Relaxed crystal structures

VReFeSi (F-43m), relaxed in r2SCAN:
{"group": "F-43m", "cell": {"a": 5.803}, "sites": [["V", "4b", 0.5, 0.5, 0.5], ["Re", "4c", 0.25, 0.25, 0.25], ["Fe", "4d", 0.75, 0.75, 0.75], ["Si", "4a", 0, 0, 0]]}

ReSiB (I4mm), relaxed in r2SCAN:
{"group": "I4mm", "cell": {"a": 2.961, "c": 7.477}, "sites": [["Re", "2a", 0, 0, 0], ["B", "2a", 0, 0, 0.3551], ["Si", "2a", 0, 0, 0.6831]]}

TaMnFeSi (F-43m), relaxed in r2SCAN:
{"group": "F-43m", "cell": {"a": 5.794}, "sites": [["Ta", "4b", 0.5, 0.5, 0.5], ["Mn", "4c", 0.25, 0.25, 0.25], ["Fe", "4d", 0.75, 0.75, 0.75], ["Si", "4a", 0, 0, 0]]}

VMnFeSi (F-43m), relaxed in r2SCANh:
{"group": "F-43m", "cell": {"a": 5.558}, "sites": [["V", "4b", 0.5, 0.5, 0.5], ["Mn", "4c", 0.25, 0.25, 0.25], ["Fe", "4d", 0.75, 0.75, 0.75], ["Si", "4a", 0, 0, 0]]}
